Relaxed structures: Pnma IrSi(101) on Pm-3m Ni3Si(111)

3 cells of IrSi(101) on 4 of Ni3Si(111), with [10-1] along [1-21]; the film is strained by +1.6% and +0.4% in the plane and −0.8% along its normal. The learned potential PET-MAD placed the film on the substrate, for up to three pairs of terminations. DFT then relaxed up to 6 Å on each side of the interface, with the rest of the substrate held and the rest of the film rigid, and the same atoms of each slab alone.

The interface (Ir36Ni72Si60), relaxed in r2SCAN+rVV10:
168
Lattice="0 8.4701 0 -9.7804 0 0 0 0 35.84" pbc="T T F"
Ni -9.778 1.432 6.596
Si -7.336 1.417 6.605
Ni -4.888 1.432 6.596
Si -2.446 1.417 6.605
Ni -8.565 3.525 6.594
Ni -6.093 3.525 6.601
Ni -3.675 3.525 6.594
Ni -1.203 3.525 6.601
Ni -7.333 5.667 6.596
Si -4.891 5.652 6.605
Ni -2.443 5.667 6.596
Si -0.001 5.652 6.605
Ni -8.538 7.76 6.601
Ni -6.12 7.761 6.594
Ni -3.648 7.76 6.601
Ni -1.23 7.761 6.594
Si -9.777 2.826 8.541
Si -4.886 2.826 8.541
Si -7.331 7.061 8.541
Si -2.441 7.061 8.541
Ni -8.565 0.71 8.579
Ni -6.117 0.707 8.575
Ni -3.675 0.71 8.579
Ni -1.227 0.707 8.575
Ni -7.336 2.828 8.578
Ni -2.446 2.828 8.578
Ni -8.562 4.942 8.575
Ni -6.12 4.945 8.579
Ni -3.672 4.942 8.575
Ni -1.229 4.945 8.579
Ni -4.891 7.063 8.578
Ni -0.001 7.063 8.578
Si -9.779 0.002 10.56
Ni -7.338 -0.001 10.551
Si -4.889 0.002 10.56
Ni -2.447 -0.001 10.551
Ni -8.56 2.121 10.552
Ni -6.112 2.117 10.551
Ni -3.67 2.121 10.552
Ni -1.222 2.117 10.551
Si -7.334 4.237 10.56
Ni -4.892 4.234 10.551
Si -2.444 4.237 10.56
Ni -0.002 4.234 10.551
Ni -8.557 6.352 10.551
Ni -6.115 6.356 10.552
Ni -3.667 6.352 10.551
Ni -1.225 6.356 10.552
Si -7.332 1.403 12.53
Si -2.439 1.383 12.503
Ni -3.688 3.581 12.505
Ni -1.21 3.565 12.507
Si -9.775 5.649 12.532
Si -4.891 5.654 12.53
Ni -8.558 7.758 12.546
Ni -4.856 1.422 12.571
Ni -0.021 1.414 12.568
Ni -8.549 3.531 12.55
Ni -6.119 3.528 12.572
Ni -7.313 5.651 12.561
Ni -2.445 5.668 12.589
Ni -6.117 7.782 12.559
Ni -3.675 7.757 12.557
Ni -1.222 7.768 12.576
Ni -2.473 2.77 14.345
Ni -8.539 0.694 14.517
Si -9.773 2.825 14.476
Si -4.904 2.815 14.503
Ni -8.537 4.957 14.542
Ni -3.626 0.605 14.589
Ni -1.206 0.648 14.63
Ni -6.084 0.716 14.552
Ni -7.353 2.809 14.57
Ni -6.107 4.933 14.61
Ni -3.68 4.904 14.578
Ni -1.205 4.901 14.558
Ni -9.733 7.026 14.557
Si -7.312 7.03 14.586
Ni -4.923 7.013 14.552
Si -2.428 7.036 14.591
Ni -1.317 2.336 16.339
Ni -3.619 2.188 16.356
Ni -8.726 2.026 16.544
Si -7.288 4.149 16.477
Ni -9.674 4.26 16.548
Si -2.445 4.345 16.46
Si -9.723 8.325 16.524
Ni -7.345 8.429 16.515
Si -4.89 8.414 16.487
Ni -6.088 2.061 16.58
Ni -4.865 4.231 16.641
Ni -1.184 6.332 16.563
Ni -3.643 6.368 16.581
Ni -8.457 6.298 16.679
Ni -2.432 0.046 16.753
Ni -6.055 6.369 16.759
Si -0.88 1.484 18.247
Si -7.5 1.454 18.282
Si -4.437 1.685 18.263
Si -0.906 5.191 18.541
Si -4.282 5.185 18.632
Ir -2.492 3.319 18.688
Si -7.655 5.275 18.708
Ir -6.145 3.441 18.794
Ir -4.27 7.668 18.785
Ir -0.907 7.65 18.794
Ir -9.143 3.296 18.903
Ir -7.566 7.601 18.955
Ir -2.565 5.652 20.398
Ir -4.268 1.466 20.55
Ir -9.273 5.673 20.523
Ir -5.864 5.669 20.5
Ir -7.485 1.438 20.615
Ir -1.047 1.417 20.581
Si -2.638 8.104 20.595
Si -9.158 8.145 20.71
Si -5.876 8.108 20.654
Si -5.896 3.343 21.239
Si -2.632 3.317 21.163
Si -9.168 3.313 21.294
Si -4.231 5.249 22.186
Si -7.543 5.261 22.192
Si -1.048 5.226 22.251
Si -4.262 0.422 22.746
Si -7.519 0.384 22.766
Si -1.027 0.399 22.752
Ir -7.508 2.899 22.95
Ir -4.227 2.905 22.919
Ir -1.068 2.884 22.944
Ir -9.188 7.1 22.921
Ir -5.853 7.096 22.902
Ir -2.66 7.077 22.883
Ir -9.16 0.906 24.597
Ir -5.9 0.906 24.597
Ir -2.64 0.906 24.597
Ir -7.531 5.163 24.643
Ir -4.271 5.163 24.643
Ir -1.01 5.163 24.643
Si -9.159 3.402 24.803
Si -5.898 3.402 24.803
Si -2.638 3.402 24.803
Si -9.164 7.035 25.334
Si -5.904 7.035 25.334
Si -2.644 7.035 25.334
Si -7.531 0.485 26.329
Si -4.271 0.485 26.329
Si -1.011 0.485 26.329
Ir -9.165 2.315 26.948
Ir -5.905 2.315 26.948
Ir -2.645 2.315 26.948
Si -7.534 4.146 26.91
Si -4.274 4.146 26.91
Si -1.014 4.146 26.91
Ir -7.535 6.618 27.039
Ir -4.275 6.618 27.039
Ir -1.015 6.618 27.039
Ir -9.165 4.666 28.586
Ir -5.905 4.666 28.586
Ir -2.645 4.666 28.586
Ir -7.536 0.496 28.724
Ir -4.276 0.496 28.724
Ir -1.016 0.496 28.724
Si -9.166 7.069 28.868
Si -5.906 7.069 28.868
Si -2.646 7.069 28.868
Si -9.17 2.34 29.305
Si -5.91 2.34 29.305
Si -2.65 2.34 29.305
